Relaxed structures: Fm-3m Al(110) on Pm-3m Ti3AlC(110)

9 cells of Al(110) on 4 of Ti3AlC(110), with [1-1-4] along [001]; the film is strained by −1.3% and −1.3% in the plane and +1.5% along its normal. The learned potential PET-MAD placed the film on the substrate, for up to three pairs of terminations. DFT then relaxed up to 6 Å on each side of the interface, with the rest of the substrate held and the rest of the film rigid, and the same atoms of each slab alone.

The interface (Al97C16Ti48), relaxed in r2SCAN+rVV10:
161
Lattice="8.326 0 0 0 11.7747 0 0 0 38.4" pbc="T T F"
Ti -0.001 2.942 7.512
Ti 4.162 2.942 7.512
Ti -0.001 8.83 7.512
Ti 4.162 8.83 7.512
C 2.083 2.941 7.675
C 6.246 2.941 7.675
C 2.083 8.829 7.675
C 6.246 8.829 7.675
Al 4.162 0.002 7.84
Al 8.325 0.002 7.84
Al 4.162 5.889 7.84
Al 8.325 5.889 7.84
Ti 2.082 1.437 9.018
Ti 6.245 1.437 9.018
Ti 2.083 4.449 9.018
Ti 6.246 4.449 9.018
Ti 2.082 7.324 9.018
Ti 6.245 7.324 9.018
Ti 2.083 10.337 9.018
Ti 6.246 10.337 9.018
Al 4.162 2.943 10.525
Al 8.325 2.943 10.525
Al 4.162 8.831 10.525
Al 8.325 8.831 10.525
C 2.082 0 10.552
C 6.245 0 10.552
Ti 0 5.883 10.628
C 2.082 5.888 10.552
Ti 4.163 5.883 10.628
C 6.245 5.888 10.552
Ti 0 11.771 10.628
Ti 4.163 11.771 10.628
Ti 2.086 1.47 12.02
Ti 6.249 1.47 12.02
Ti 2.084 4.412 12.014
Ti 6.247 4.412 12.014
Ti 2.086 7.357 12.02
Ti 6.249 7.357 12.02
Ti 2.084 10.299 12.014
Ti 6.247 10.299 12.014
Ti 4.164 2.944 13.415
Ti 0.007 2.983 13.379
Ti 0.004 8.834 13.439
Al 0.014 0.022 13.525
Al 4.167 0.007 13.518
C 2.089 2.926 13.491
C 6.245 2.921 13.473
Al 0.002 5.906 13.473
Al 4.155 5.923 13.471
C 2.084 8.85 13.509
Ti 4.162 8.885 13.488
C 6.244 8.854 13.499
Ti 6.207 4.475 14.832
Ti 2.111 4.479 14.88
Ti 2.084 1.497 15.039
Ti 6.261 1.519 15.019
Ti 2.07 7.396 14.995
Ti 6.238 7.403 14.969
Ti 2.019 10.351 14.99
Ti 6.333 10.354 14.965
Al 0.026 3.022 16.127
Al 4.15 2.905 16.294
Ti 8.307 5.863 16.323
Ti 4.141 5.837 16.366
C 2.065 5.89 16.445
C 6.218 5.871 16.36
Al 0.016 8.814 16.435
Al 4.147 8.802 16.426
Ti 4.187 11.675 16.382
C 6.275 0.015 16.505
Ti 0.033 0.097 16.582
C 2.112 11.758 16.57
Ti 6.391 4.199 17.599
Ti 1.894 4.305 17.814
Ti 6.266 7.306 17.851
Ti 6.29 10.145 17.871
Ti 2.096 10.155 18.032
Ti 5.991 1.344 18.127
Ti 1.947 7.253 18.05
Ti 2.466 1.236 18.217
Al 0.037 2.344 18.615
Al 4.184 3.336 18.829
Al 4.249 5.925 19.042
Al 7.965 5.702 19.239
Al 4.237 8.685 19.152
Al 4.385 11.335 19.224
Al 8.14 8.608 19.261
Al 0.007 11.466 19.261
Al 6.519 3.467 20.141
Al 1.913 3.006 20.302
Al 1.948 5.734 20.399
Al 1.997 8.593 20.672
Al 6.348 10.045 20.718
Al 2.314 11.417 20.729
Al 4.214 1.71 20.81
Al 5.893 7.205 20.759
Al 7.091 1.026 21.109
Al 4.474 4.689 21.373
Al 7.351 5.3 22.086
Al 4.181 9.218 22.206
Al 7.942 8.097 22.252
Al 0.306 10.713 22.316
Al 1.257 1.557 22.5
Al 2.139 4.159 22.641
Al 3.159 6.764 22.561
Al 5.007 11.754 22.558
Al 5.992 2.868 22.681
Al 5.575 7.327 23.81
Al 3.62 2.109 23.933
Al 1.774 8.733 23.902
Al 6.458 9.913 23.924
Al 2.668 11.293 23.879
Al 7.342 0.818 23.959
Al 8.243 3.509 24.039
Al 4.552 4.774 24.036
Al 0.83 6.133 23.994
Al 5.02 0.189 25.413
Al 1.32 1.498 25.413
Al 5.945 2.806 25.413
Al 2.245 4.114 25.413
Al 6.87 5.422 25.413
Al 3.17 6.731 25.413
Al 7.796 8.039 25.413
Al 4.095 9.347 25.413
Al 0.395 10.656 25.413
Al 7.332 0.842 26.866
Al 3.632 2.151 26.866
Al 8.257 3.459 26.866
Al 4.557 4.767 26.866
Al 0.856 6.075 26.866
Al 5.482 7.384 26.866
Al 1.782 8.692 26.866
Al 6.407 10 26.866
Al 2.707 11.309 26.866
Al 5.021 0.186 28.259
Al 1.321 1.494 28.259
Al 5.947 2.803 28.259
Al 2.246 4.111 28.259
Al 6.872 5.419 28.259
Al 3.171 6.728 28.259
Al 7.797 8.036 28.259
Al 4.096 9.344 28.259
Al 0.396 10.652 28.259
Al 7.333 0.835 29.735
Al 3.632 2.143 29.735
Al 8.258 3.451 29.735
Al 4.558 4.76 29.735
Al 0.857 6.068 29.735
Al 5.483 7.376 29.735
Al 1.782 8.684 29.735
Al 6.408 9.993 29.735
Al 2.707 11.301 29.735
Al 5.019 0.179 31.088
Al 1.319 1.488 31.088
Al 5.944 2.796 31.088
Al 2.244 4.104 31.088
Al 6.869 5.413 31.088
Al 3.169 6.721 31.088
Al 7.795 8.029 31.088
Al 4.094 9.338 31.088
Al 0.394 10.646 31.088

The strained slab of Fm-3m Al(110) alone (Al81), relaxed in r2SCAN+rVV10:
81
Lattice="8.326 0 0 0 11.7747 0 0 0 25.6" pbc="T T F"
Al 5.047 0.177 7.114
Al 1.348 1.485 7.115
Al 5.973 2.794 7.114
Al 2.273 4.102 7.115
Al 6.898 5.41 7.114
Al 3.197 6.718 7.115
Al 7.823 8.027 7.114
Al 4.122 9.335 7.115
Al 0.422 10.644 7.114
Al 7.36 0.832 8.503
Al 3.66 2.14 8.504
Al 8.286 3.448 8.503
Al 4.585 4.757 8.504
Al 0.884 6.065 8.503
Al 5.511 7.373 8.503
Al 1.81 8.681 8.504
Al 6.435 9.99 8.503
Al 2.735 11.298 8.504
Al 5.047 0.179 9.952
Al 1.347 1.487 9.952
Al 5.973 2.795 9.952
Al 2.272 4.104 9.952
Al 6.898 5.412 9.952
Al 3.197 6.72 9.952
Al 7.823 8.029 9.952
Al 4.122 9.337 9.952
Al 0.422 10.645 9.952
Al 7.361 0.835 11.366
Al 3.66 2.144 11.366
Al 8.286 3.452 11.366
Al 4.585 4.76 11.366
Al 0.885 6.069 11.366
Al 5.511 7.377 11.366
Al 1.81 8.685 11.366
Al 6.436 9.993 11.366
Al 2.735 11.302 11.366
Al 5.049 0.184 12.794
Al 1.348 1.492 12.794
Al 5.974 2.8 12.794
Al 2.273 4.109 12.794
Al 6.899 5.417 12.794
Al 3.199 6.725 12.794
Al 7.824 8.034 12.794
Al 4.124 9.342 12.794
Al 0.423 10.65 12.794
Al 7.361 0.837 14.248
Al 3.66 2.145 14.248
Al 8.286 3.453 14.248
Al 4.585 4.762 14.248
Al 0.885 6.07 14.248
Al 5.51 7.378 14.248
Al 1.81 8.687 14.248
Al 6.436 9.995 14.248
Al 2.735 11.303 14.248
Al 5.05 0.18 15.641
Al 1.35 1.489 15.641
Al 5.975 2.797 15.641
Al 2.275 4.105 15.641
Al 6.9 5.414 15.641
Al 3.2 6.722 15.641
Al 7.825 8.03 15.641
Al 4.125 9.338 15.641
Al 0.424 10.647 15.641
Al 7.361 0.829 17.117
Al 3.661 2.137 17.117
Al 8.286 3.446 17.117
Al 4.586 4.754 17.117
Al 0.885 6.062 17.117
Al 5.511 7.371 17.117
Al 1.811 8.679 17.117
Al 6.436 9.987 17.117
Al 2.736 11.296 17.117
Al 5.048 0.174 18.47
Al 1.347 1.482 18.47
Al 5.973 2.79 18.47
Al 2.272 4.099 18.47
Al 6.898 5.407 18.47
Al 3.197 6.715 18.47
Al 7.823 8.024 18.47
Al 4.122 9.332 18.47
Al 0.422 10.64 18.47

The interface (Al97C16Ti48), relaxed in r2SCAN+rVV10:
161
Lattice="8.326 0 0 0 11.7747 0 0 0 38.4" pbc="T T F"
Ti 2.078 1.642 7.204
Ti 6.241 1.642 7.204
Ti 2.078 7.529 7.204
Ti 6.241 7.529 7.204
C 2.08 5.856 8.201
C 6.243 5.856 8.201
C 2.08 11.743 8.201
C 6.243 11.743 8.201
Ti 0 5.812 8.344
Ti 4.163 5.812 8.344
Ti 0 11.699 8.344
Ti 4.163 11.699 8.344
Al 4.161 2.794 8.502
Al 8.324 2.794 8.502
Al 4.161 8.681 8.502
Al 8.324 8.681 8.502
Ti 2.08 4.271 9.634
Ti 6.243 4.271 9.634
Ti 2.08 10.159 9.634
Ti 6.243 10.159 9.634
Ti 2.082 1.367 9.896
Ti 6.245 1.367 9.896
Ti 2.082 7.254 9.896
Ti 6.245 7.254 9.896
Al 4.159 5.825 11.242
Al 8.322 5.825 11.242
Al 4.159 11.713 11.242
Al 8.322 11.713 11.242
C 2.077 2.937 11.253
Ti 4.158 2.903 11.311
C 6.24 2.937 11.253
Ti 8.321 2.903 11.311
C 2.077 8.824 11.253
Ti 4.158 8.79 11.311
C 6.24 8.824 11.253
Ti 8.321 8.79 11.311
Ti 2.082 1.472 12.722
Ti 6.245 1.472 12.722
Ti 2.082 4.415 12.722
Ti 6.245 4.415 12.722
Ti 2.082 7.359 12.722
Ti 6.245 7.359 12.722
Ti 2.082 10.303 12.722
Ti 6.245 10.303 12.722
Ti 4.153 5.837 14.14
Ti 8.321 5.871 14.14
Ti 0.005 11.726 14.121
Ti 4.165 11.748 14.121
Al 4.144 2.91 14.212
Al 8.324 2.893 14.213
C 2.073 5.871 14.216
C 6.235 5.869 14.197
Al 0.014 8.803 14.216
Al 4.166 8.777 14.211
C 2.085 11.758 14.207
C 6.249 11.755 14.193
Ti 2.002 4.336 15.645
Ti 6.283 4.326 15.597
Ti 2.185 10.217 15.62
Ti 6.186 10.218 15.601
Ti 6.219 1.342 15.761
Ti 2.111 1.377 15.774
Ti 6.238 7.248 15.752
Ti 2.096 7.265 15.802
Al 4.119 5.782 16.949
Al 0.057 11.634 16.872
Al 8.298 5.801 17.034
C 6.212 2.926 17.123
Ti 4.113 2.969 17.14
Ti 0.082 8.784 17.125
C 6.282 8.834 17.147
Al 4.173 11.7 17.068
C 2.023 2.933 17.226
C 2.133 8.817 17.218
Ti 8.292 2.804 17.304
Ti 4.172 8.673 17.328
Ti 6.406 10.515 18.45
Ti 6.066 4.577 18.48
Al 6.042 1.572 18.598
Ti 2.064 4.575 18.581
Al 6.41 7.448 18.581
Ti 2.149 10.419 18.552
Al 2.251 1.588 18.728
Al 0.001 0.428 19.427
Al 4.111 6.456 19.593
Al 8.138 5.885 19.806
Al 0.24 8.764 19.852
Al 4.3 0.144 20.014
Al 7.776 3.141 20.013
Al 4.163 3.167 20.001
Al 4.66 9.182 19.982
Al 1.668 3.686 21.182
Al 5.844 5.011 21.203
Al 1.959 6.453 21.183
Al 2.479 9.341 21.247
Al 7.062 10.566 21.198
Al 6.536 7.72 21.361
Al 0.362 1.411 21.783
Al 3.196 1.564 22.097
Al 4.21 7.058 22.569
Al 5.858 0.655 22.67
Al 7.995 5.764 22.727
Al 0.429 8.475 22.716
Al 4.992 9.71 22.714
Al 6.982 3.166 22.816
Al 3.534 4.389 22.764
Al 1.425 11.104 22.886
Al 1.048 3.761 24.108
Al 1.933 6.424 24.141
Al 5.635 5.158 24.239
Al 6.492 7.755 24.184
Al 2.816 9.025 24.177
Al 7.394 10.385 24.17
Al 4.671 2.493 24.284
Al 3.739 11.671 24.27
Al 0.016 1.222 24.356
Al 6.06 0.549 25.647
Al 2.359 1.857 25.647
Al 6.985 3.165 25.647
Al 3.284 4.474 25.647
Al 7.91 5.782 25.647
Al 4.21 7.09 25.647
Al 0.509 8.399 25.647
Al 5.135 9.707 25.647
Al 1.434 11.015 25.647
Al 0.046 1.202 27.1
Al 4.671 2.51 27.1
Al 0.971 3.818 27.1
Al 5.596 5.127 27.1
Al 1.896 6.435 27.1
Al 6.522 7.743 27.1
Al 2.821 9.052 27.1
Al 7.447 10.36 27.1
Al 3.746 11.668 27.1
Al 6.061 0.546 28.494
Al 2.361 1.854 28.494
Al 6.986 3.162 28.494
Al 3.286 4.471 28.494
Al 7.911 5.779 28.494
Al 4.211 7.087 28.494
Al 0.51 8.395 28.494
Al 5.136 9.704 28.494
Al 1.436 11.012 28.494
Al 0.046 1.194 29.97
Al 4.672 2.503 29.97
Al 0.971 3.811 29.97
Al 5.597 5.119 29.97
Al 1.897 6.427 29.97
Al 6.522 7.736 29.97
Al 2.822 9.044 29.97
Al 7.447 10.352 29.97
Al 3.747 11.661 29.97
Al 6.059 0.539 31.323
Al 2.358 1.847 31.323
Al 6.984 3.156 31.323
Al 3.283 4.464 31.323
Al 7.909 5.772 31.323
Al 4.208 7.08 31.323
Al 0.508 8.389 31.323
Al 5.134 9.697 31.323
Al 1.433 11.005 31.323

The interface (Al97C16Ti48), relaxed in r2SCAN+rVV10:
161
Lattice="8.326 0 0 0 11.7747 0 0 0 38.4" pbc="T T F"
Ti 2.075 1.429 7.527
Ti 6.238 1.429 7.527
Ti 2.076 4.454 7.536
Ti 6.239 4.454 7.536
Ti 2.075 7.316 7.527
Ti 6.238 7.316 7.527
Ti 2.076 10.342 7.536
Ti 6.239 10.342 7.536
Al 4.158 2.942 8.839
Al 8.321 2.942 8.839
Al 4.158 8.829 8.839
Al 8.321 8.829 8.839
C 2.075 0.002 8.951
C 6.238 0.002 8.951
C 2.075 5.889 8.951
Ti 4.157 5.885 8.952
C 6.238 5.889 8.951
Ti 8.32 5.885 8.952
Ti 4.157 11.772 8.952
Ti 8.32 11.772 8.952
Ti 2.082 1.483 10.4
Ti 6.245 1.483 10.4
Ti 2.079 4.405 10.4
Ti 6.242 4.405 10.4
Ti 2.082 7.37 10.4
Ti 6.245 7.37 10.4
Ti 2.079 10.292 10.4
Ti 6.242 10.292 10.4
Al 4.159 0.002 11.855
Al 8.322 0.002 11.855
C 2.077 2.943 11.865
Ti 4.159 2.943 11.864
C 6.24 2.943 11.865
Ti 8.322 2.943 11.864
Al 4.159 5.889 11.855
Al 8.322 5.889 11.855
C 2.077 8.831 11.865
Ti 4.159 8.83 11.864
C 6.24 8.831 11.865
Ti 8.322 8.83 11.864
Ti 2.086 1.455 13.306
Ti 6.221 1.47 13.317
Ti 2.098 10.302 13.319
Ti 6.234 10.318 13.307
Ti 2.093 4.411 13.37
Ti 6.205 4.426 13.356
Ti 2.114 7.347 13.355
Ti 6.227 7.362 13.368
Ti 4.159 -0.001 14.709
Ti 8.322 0.001 14.683
C 6.239 0.011 14.787
Al 8.282 2.948 14.756
Al 4.145 2.955 14.826
Ti 8.322 5.888 14.756
Al 0.036 8.828 14.757
Al 4.174 8.82 14.828
C 2.079 11.764 14.787
C 2.08 5.889 14.864
Ti 4.159 5.888 14.934
C 6.238 5.888 14.864
Ti 1.961 1.553 16.182
Ti 6.359 10.226 16.186
Ti 6.298 1.462 16.295
Ti 1.859 4.425 16.349
Ti 6.459 7.354 16.349
Ti 2.019 10.319 16.301
Ti 6.381 4.429 16.37
Ti 1.938 7.352 16.369
Al 4.16 0.001 17.393
Al 8.321 0.003 17.405
Ti 4.013 3.056 17.696
Al 4.158 5.889 17.679
Ti 4.304 8.721 17.698
C 6.161 2.914 17.829
Al 8.323 5.89 17.792
C 2.158 8.866 17.835
C 1.874 2.94 17.874
C 6.444 8.836 17.877
Ti 8.169 2.807 18.41
Ti 0.149 8.973 18.412
Al 2.219 1.25 18.864
Al 6.095 10.522 18.872
Al 5.612 1.446 19.166
Al 2.038 4.569 19.169
Al 6.278 7.205 19.169
Al 2.714 10.329 19.178
Al 5.879 4.306 19.302
Al 2.434 7.47 19.303
Al 8.31 0.021 19.96
Al 3.699 3.002 20.657
Al 4.152 5.889 20.693
Al 4.627 8.774 20.67
Al 8.092 4.563 20.75
Al 0.219 7.23 20.759
Al 7.061 2.113 21.205
Al 1.226 9.692 21.2
Al 2.368 0.578 21.306
Al 5.926 11.221 21.306
Al 1.958 5.176 22.226
Al 6.34 6.619 22.223
Al 5.527 4.035 22.379
Al 2.767 7.761 22.371
Al 1.039 2.67 22.476
Al 7.254 9.127 22.474
Al 8.309 0.012 22.61
Al 4.647 1.373 22.588
Al 3.645 10.418 22.579
Al 7.856 4.62 23.861
Al 4.145 5.899 23.928
Al 0.437 7.176 23.86
Al 2.309 0.676 24.028
Al 6.94 2.028 23.978
Al 3.238 3.322 23.958
Al 5.053 8.474 23.956
Al 1.353 9.768 23.975
Al 5.983 11.119 24.029
Al 8.309 0.011 25.381
Al 4.608 1.319 25.381
Al 0.908 2.627 25.381
Al 5.534 3.936 25.381
Al 1.833 5.244 25.381
Al 6.459 6.552 25.381
Al 2.758 7.86 25.381
Al 7.384 9.169 25.381
Al 3.683 10.477 25.381
Al 2.295 0.663 26.835
Al 6.92 1.972 26.835
Al 3.22 3.28 26.835
Al 7.845 4.588 26.835
Al 4.145 5.897 26.835
Al 0.445 7.205 26.835
Al 5.07 8.513 26.835
Al 1.37 9.822 26.835
Al 5.995 11.13 26.835
Al 8.31 0.007 28.228
Al 4.61 1.316 28.228
Al 0.909 2.624 28.228
Al 5.535 3.932 28.228
Al 1.834 5.24 28.228
Al 6.46 6.549 28.228
Al 2.759 7.857 28.228
Al 7.385 9.165 28.228
Al 3.684 10.474 28.228
Al 2.295 0.656 29.704
Al 6.921 1.964 29.704
Al 3.22 3.273 29.704
Al 7.846 4.581 29.704
Al 4.146 5.889 29.704
Al 0.445 7.197 29.704
Al 5.071 8.506 29.704
Al 1.37 9.814 29.704
Al 5.996 11.122 29.704
Al 8.308 0.001 31.057
Al 4.607 1.309 31.057
Al 0.907 2.617 31.057
Al 5.532 3.925 31.057
Al 1.832 5.234 31.057
Al 6.457 6.542 31.057
Al 2.757 7.85 31.057
Al 7.383 9.159 31.057
Al 3.682 10.467 31.057
